Relaxed surfaces of Bi4O4Se3 (Amm2)

Miller indices refer to the conventional cell with roughly a = 8.4 Å, b = 4.0 Å, c = 13.3 Å. A slab's termination, or an adsorbate's site, needn't be the most stable one. Unless it was free, the lattice is the bulk crystal's, which may come from another functional.

A (100) slab (8 Bi, 8 O and 6 Se atoms), relaxed in RPBE with the first 6 atoms held:
22
Lattice="3.9837 0 0 0 13.5485 0 0 0 23.0117" pbc="T T F"
Bi 0 0.04 11.506
O 1.992 1.153 11.506
Se 0 4.076 11.506
Bi 1.992 6.815 11.506
O 0 7.927 11.506
Se 1.992 10.85 11.506
O 1.992 1.194 7.235
Bi 0 13.333 7.36
Se 1.992 11.399 8.193
Bi 1.992 2.274 9.088
Se 0 4.495 9.066
O 0 0.822 9.33
O 1.992 8.047 9.625
Bi 0 9.249 9.697
Bi 1.992 2.475 13.314
O 0 1.273 13.387
O 1.992 7.597 13.681
Bi 0 9.049 13.923
Se 1.992 11.269 13.946
Se 0 4.625 14.819
Bi 1.992 6.558 15.651
O 0 7.968 15.776

A (100) slab with O added as an adsorbate (16 Bi, 17 O and 12 Se atoms), relaxed in RPBE with the first 28 atoms held:
45
Lattice="7.9673 0 0 0 13.5485 0 0 0 23.0117" pbc="T T F"
O 1.992 1.194 5.985
O 5.975 1.194 5.985
Bi 0 13.333 6.11
Bi 3.984 13.333 6.11
Se 1.992 11.399 6.943
Se 5.975 11.399 6.943
Bi 1.992 2.274 7.838
Bi 5.975 2.274 7.838
Se 0 4.495 7.816
Se 3.984 4.495 7.816
O 0 0.822 8.08
O 3.984 0.822 8.08
O 1.992 8.047 8.375
O 5.975 8.047 8.375
Bi 0 9.249 8.447
Bi 3.984 9.249 8.447
Bi 0 0.04 10.256
Bi 3.984 0.04 10.256
O 1.992 1.153 10.256
O 5.975 1.153 10.256
Se 0 4.076 10.256
Se 3.984 4.076 10.256
Bi 1.992 6.815 10.256
Bi 5.975 6.815 10.256
O 0 7.927 10.256
O 3.984 7.927 10.256
Se 1.992 10.85 10.256
Se 5.975 10.85 10.256
O 3.996 1.263 12.141
O 7.957 1.264 12.142
Bi 5.987 2.44 12.07
Bi 2.003 2.506 12.057
O 1.987 7.484 12.481
O 5.973 7.597 12.451
Se 1.997 11.69 12.537
Se 5.977 11.198 12.723
Bi 0.041 8.998 12.772
Bi 3.942 8.994 12.772
Se 3.96 4.535 13.585
Se 0.013 4.55 13.571
O 1.987 10.262 13.651
Bi 2.005 6.37 14.399
Bi 5.982 6.558 14.445
O 4.073 7.869 14.566
O 7.856 7.889 14.571

A (100) slab with O added as an adsorbate (16 Bi, 17 O and 12 Se atoms), relaxed in RPBE with the first 28 atoms held:
45
Lattice="7.9673 0 0 0 13.5485 0 0 0 23.0117" pbc="T T F"
O 1.992 1.194 5.985
O 5.975 1.194 5.985
Bi 0 13.333 6.11
Bi 3.984 13.333 6.11
Se 1.992 11.399 6.943
Se 5.975 11.399 6.943
Bi 1.992 2.274 7.838
Bi 5.975 2.274 7.838
Se 0 4.495 7.816
Se 3.984 4.495 7.816
O 0 0.822 8.08
O 3.984 0.822 8.08
O 1.992 8.047 8.375
O 5.975 8.047 8.375
Bi 0 9.249 8.447
Bi 3.984 9.249 8.447
Bi 0 0.04 10.256
Bi 3.984 0.04 10.256
O 1.992 1.153 10.256
O 5.975 1.153 10.256
Se 0 4.076 10.256
Se 3.984 4.076 10.256
Bi 1.992 6.815 10.256
Bi 5.975 6.815 10.256
O 0 7.927 10.256
O 3.984 7.927 10.256
Se 1.992 10.85 10.256
Se 5.975 10.85 10.256
Bi 5.911 2.418 12.102
Bi 1.886 2.479 12.084
O 0.02 1.243 12.165
O 4.005 1.259 12.159
O 5.997 7.709 12.37
O 2.009 7.613 12.521
Bi 3.93 9.062 12.639
Bi 7.899 9.124 12.65
Se 2.006 11.342 12.678
Se 5.967 11.301 12.685
Se 4.194 4.889 13.062
Se 0.157 4.698 13.558
Bi 5.951 6.753 14.435
O 4.083 8.038 14.534
Bi 1.903 6.649 14.551
O 7.686 8.16 14.569
O 3.395 4.989 14.725

A (100) slab (16 Bi, 16 O and 12 Se atoms), relaxed in RPBE with the first 28 atoms held:
44
Lattice="7.9673 0 0 0 13.5485 0 0 0 23.0117" pbc="T T F"
O 1.992 1.194 5.985
O 5.975 1.194 5.985
Bi 0 13.333 6.11
Bi 3.984 13.333 6.11
Se 1.992 11.399 6.943
Se 5.975 11.399 6.943
Bi 1.992 2.274 7.838
Bi 5.975 2.274 7.838
Se 0 4.495 7.816
Se 3.984 4.495 7.816
O 0 0.822 8.08
O 3.984 0.822 8.08
O 1.992 8.047 8.375
O 5.975 8.047 8.375
Bi 0 9.249 8.447
Bi 3.984 9.249 8.447
Bi 0 0.04 10.256
Bi 3.984 0.04 10.256
O 1.992 1.153 10.256
O 5.975 1.153 10.256
Se 0 4.076 10.256
Se 3.984 4.076 10.256
Bi 1.992 6.815 10.256
Bi 5.975 6.815 10.256
O 0 7.927 10.256
O 3.984 7.927 10.256
Se 1.992 10.85 10.256
Se 5.975 10.85 10.256
O 3.996 1.273 12.139
O 7.951 1.27 12.14
Bi 2.01 2.49 12.07
Bi 5.993 2.457 12.059
O 5.972 7.605 12.414
O 1.988 7.591 12.451
Bi 3.992 9.055 12.673
Bi 7.961 9.058 12.674
Se 1.991 11.284 12.694
Se 5.973 11.266 12.694
Se 0.015 4.634 13.562
Se 3.962 4.623 13.563
Bi 2.011 6.468 14.361
Bi 5.991 6.66 14.444
O 4.075 7.995 14.534
O 7.855 8.013 14.541

A (100) slab with CO added as an adsorbate (16 Bi, 1 C, 17 O and 12 Se atoms), relaxed in RPBE with the first 28 atoms held:
46
Lattice="7.9673 0 0 0 13.5485 0 0 0 23.0117" pbc="T T F"
O 1.992 1.194 5.985
O 5.975 1.194 5.985
Bi 0 13.333 6.11
Bi 3.984 13.333 6.11
Se 1.992 11.399 6.943
Se 5.975 11.399 6.943
Bi 1.992 2.274 7.838
Bi 5.975 2.274 7.838
Se 0 4.495 7.816
Se 3.984 4.495 7.816
O 0 0.822 8.08
O 3.984 0.822 8.08
O 1.992 8.047 8.375
O 5.975 8.047 8.375
Bi 0 9.249 8.447
Bi 3.984 9.249 8.447
Bi 0 0.04 10.256
Bi 3.984 0.04 10.256
O 1.992 1.153 10.256
O 5.975 1.153 10.256
Se 0 4.076 10.256
Se 3.984 4.076 10.256
Bi 1.992 6.815 10.256
Bi 5.975 6.815 10.256
O 0 7.927 10.256
O 3.984 7.927 10.256
Se 1.992 10.85 10.256
Se 5.975 10.85 10.256
O 3.982 1.262 12.142
O 7.959 1.263 12.142
Bi 2.087 2.459 12.09
Bi 6.072 2.483 12.062
O 1.99 7.594 12.434
O 5.97 7.596 12.432
Bi 3.979 9.05 12.665
Bi 7.96 9.054 12.668
Se 1.994 11.268 12.697
Se 5.978 11.267 12.697
Se 3.948 4.611 13.579
Se 7.931 4.624 13.568
Bi 2.127 6.554 14.401
Bi 6.105 6.576 14.411
O 3.929 7.986 14.532
O 7.89 8.004 14.54
C 2.096 1.262 15.539
O 2.164 1.043 16.655

A (100) slab (16 Bi, 16 O and 12 Se atoms), relaxed in RPBE with the first 28 atoms held:
44
Lattice="7.9673 0 0 0 13.5485 0 0 0 23.0117" pbc="T T F"
O 1.992 1.194 5.985
O 5.975 1.194 5.985
Bi 0 13.333 6.11
Bi 3.984 13.333 6.11
Se 1.992 11.399 6.943
Se 5.975 11.399 6.943
Bi 1.992 2.274 7.838
Bi 5.975 2.274 7.838
Se 0 4.495 7.816
Se 3.984 4.495 7.816
O 0 0.822 8.08
O 3.984 0.822 8.08
O 1.992 8.047 8.375
O 5.975 8.047 8.375
Bi 0 9.249 8.447
Bi 3.984 9.249 8.447
Bi 0 0.04 10.256
Bi 3.984 0.04 10.256
O 1.992 1.153 10.256
O 5.975 1.153 10.256
Se 0 4.076 10.256
Se 3.984 4.076 10.256
Bi 1.992 6.815 10.256
Bi 5.975 6.815 10.256
O 0 7.927 10.256
O 3.984 7.927 10.256
Se 1.992 10.85 10.256
Se 5.975 10.85 10.256
O 0.006 1.263 12.144
O 3.987 1.263 12.144
Bi 1.904 2.475 12.07
Bi 5.889 2.472 12.074
O 1.997 7.593 12.433
O 5.979 7.591 12.435
Bi 3.984 9.049 12.669
Bi 0.002 9.052 12.671
Se 1.986 11.265 12.697
Se 5.97 11.266 12.697
Se 0.034 4.614 13.565
Se 4.019 4.606 13.572
Bi 1.857 6.564 14.407
Bi 5.838 6.551 14.401
O 0.071 7.993 14.539
O 4.039 7.983 14.534

A (100) slab with C added as an adsorbate (16 Bi, 1 C, 16 O and 12 Se atoms), relaxed in RPBE with the first 28 atoms held:
45
Lattice="7.9673 0 0 0 13.5485 0 0 0 23.0117" pbc="T T F"
O 1.992 1.194 5.985
O 5.975 1.194 5.985
Bi 0 13.333 6.11
Bi 3.984 13.333 6.11
Se 1.992 11.399 6.943
Se 5.975 11.399 6.943
Bi 1.992 2.274 7.838
Bi 5.975 2.274 7.838
Se 0 4.495 7.816
Se 3.984 4.495 7.816
O 0 0.822 8.08
O 3.984 0.822 8.08
O 1.992 8.047 8.375
O 5.975 8.047 8.375
Bi 0 9.249 8.447
Bi 3.984 9.249 8.447
Bi 0 0.04 10.256
Bi 3.984 0.04 10.256
O 1.992 1.153 10.256
O 5.975 1.153 10.256
Se 0 4.076 10.256
Se 3.984 4.076 10.256
Bi 1.992 6.815 10.256
Bi 5.975 6.815 10.256
O 0 7.927 10.256
O 3.984 7.927 10.256
Se 1.992 10.85 10.256
Se 5.975 10.85 10.256
Bi 1.948 2.431 12.066
Bi 5.935 2.506 12.058
O 0.016 1.247 12.166
O 3.975 1.254 12.159
O 2.109 7.614 12.426
O 5.913 7.567 12.504
Bi 3.939 8.908 12.645
Se 1.961 11.247 12.701
Bi 7.903 9.171 12.85
Se 5.766 11.818 13.123
Se 0.008 4.651 13.484
Se 4.044 4.492 13.642
C 6.796 10.904 14.156
Bi 5.877 6.379 14.383
Bi 1.955 6.595 14.478
O 3.908 7.88 14.531
O 0.249 7.98 14.577

A (100) slab with C added as an adsorbate (16 Bi, 1 C, 16 O and 12 Se atoms), relaxed in RPBE with the first 28 atoms held:
45
Lattice="7.9673 0 0 0 13.5485 0 0 0 23.0117" pbc="T T F"
O 1.992 1.194 5.985
O 5.975 1.194 5.985
Bi 0 13.333 6.11
Bi 3.984 13.333 6.11
Se 1.992 11.399 6.943
Se 5.975 11.399 6.943
Bi 1.992 2.274 7.838
Bi 5.975 2.274 7.838
Se 0 4.495 7.816
Se 3.984 4.495 7.816
O 0 0.822 8.08
O 3.984 0.822 8.08
O 1.992 8.047 8.375
O 5.975 8.047 8.375
Bi 0 9.249 8.447
Bi 3.984 9.249 8.447
Bi 0 0.04 10.256
Bi 3.984 0.04 10.256
O 1.992 1.153 10.256
O 5.975 1.153 10.256
Se 0 4.076 10.256
Se 3.984 4.076 10.256
Bi 1.992 6.815 10.256
Bi 5.975 6.815 10.256
O 0 7.927 10.256
O 3.984 7.927 10.256
Se 1.992 10.85 10.256
Se 5.975 10.85 10.256
Bi 6.15 2.41 12.107
Bi 2.239 2.586 12.078
O 4.02 1.275 12.159
O 5.936 7.601 12.428
O 2.007 7.573 12.455
Bi 3.977 9.018 12.671
Bi 7.953 9.073 12.672
Se 1.978 11.277 12.699
Se 5.983 11.258 12.702
Se 7.92 4.661 13.505
Se 3.894 4.495 13.693
Bi 2.126 6.505 14.408
Bi 6.116 6.616 14.434
O 3.967 7.919 14.526
O 7.812 8.053 14.565
C 6.028 3.412 17.316
O 5.972 2.299 17.553

A (100) slab with N added as an adsorbate (16 Bi, 1 N, 16 O and 12 Se atoms, net moment 0.3 μB), relaxed in RPBE with the first 28 atoms held:
45
Lattice="7.9673 0 0 0 13.5485 0 0 0 23.0117" pbc="T T F"
O 1.992 1.194 5.985
O 5.975 1.194 5.985
Bi 0 13.333 6.11
Bi 3.984 13.333 6.11
Se 1.992 11.399 6.943
Se 5.975 11.399 6.943
Bi 1.992 2.274 7.838
Bi 5.975 2.274 7.838
Se 0 4.495 7.816
Se 3.984 4.495 7.816
O 0 0.822 8.08
O 3.984 0.822 8.08
O 1.992 8.047 8.375
O 5.975 8.047 8.375
Bi 0 9.249 8.447
Bi 3.984 9.249 8.447
Bi 0 0.04 10.256
Bi 3.984 0.04 10.256
O 1.992 1.153 10.256
O 5.975 1.153 10.256
Se 0 4.076 10.256
Se 3.984 4.076 10.256
Bi 1.992 6.815 10.256
Bi 5.975 6.815 10.256
O 0 7.927 10.256
O 3.984 7.927 10.256
Se 1.992 10.85 10.256
Se 5.975 10.85 10.256
O 3.996 1.247 12.148
Bi 6.003 2.422 12.078
Bi 2.019 2.501 12.068
O 7.951 1.239 12.152
O 1.998 7.428 12.537
O 5.967 7.492 12.489
Se 5.98 11.196 12.666
Se 1.992 11.612 12.656
Bi 0.104 8.935 12.884
Bi 3.873 8.924 12.879
Se 0.026 4.47 13.604
Se 3.942 4.427 13.65
N 1.989 10.199 13.719
Bi 2.03 6.261 14.466
Bi 6.002 6.482 14.452
O 4.055 7.766 14.64
O 7.851 7.811 14.657

A (100) slab (16 Bi, 16 O and 12 Se atoms), relaxed in r2SCAN+rVV10:
44
Lattice="3.913 0 0 0 13.1726 0 0 0 31.1373" pbc="T T F"
Bi 0 0.118 7.438
O 1.956 1.445 7.653
Se 1.956 11.287 7.767
Se 0 4.71 9.243
O 1.956 8.018 9.242
Bi 0 9.281 9.417
O 0 0.893 9.603
Bi 1.956 2.282 9.558
Bi 1.956 6.649 10.881
O 0 7.797 11.184
Se 1.956 10.58 11.279
Se 0 4.106 11.572
O 1.956 0.988 11.651
Bi 0 13.045 11.665
Bi 0 8.983 13.242
O 1.956 7.689 13.334
Bi 1.956 2.393 13.501
O 0 1.209 13.553
Se 1.956 11.147 14.225
Se 0 4.716 14.455
Bi 1.956 6.771 15.354
O 0 8.08 15.479
O 1.956 1.494 15.658
Bi 0 0.185 15.783
Se 1.956 11.302 16.683
Se 0 4.561 16.913
O 1.956 7.795 17.584
Bi 0 8.979 17.636
O 0 1.103 17.803
Bi 1.956 2.397 17.896
Bi 1.956 6.459 19.472
O 0 7.575 19.486
Se 1.956 10.692 19.565
Se 0 3.994 19.858
O 1.956 1.211 19.953
Bi 0 0.063 20.256
O 1.956 7.479 21.534
Bi 0 8.868 21.579
Bi 1.956 2.695 21.72
O 0 1.432 21.895
Se 1.956 11.297 21.894
Se 0 4.701 23.37
O 0 8.031 23.484
Bi 1.956 6.704 23.699
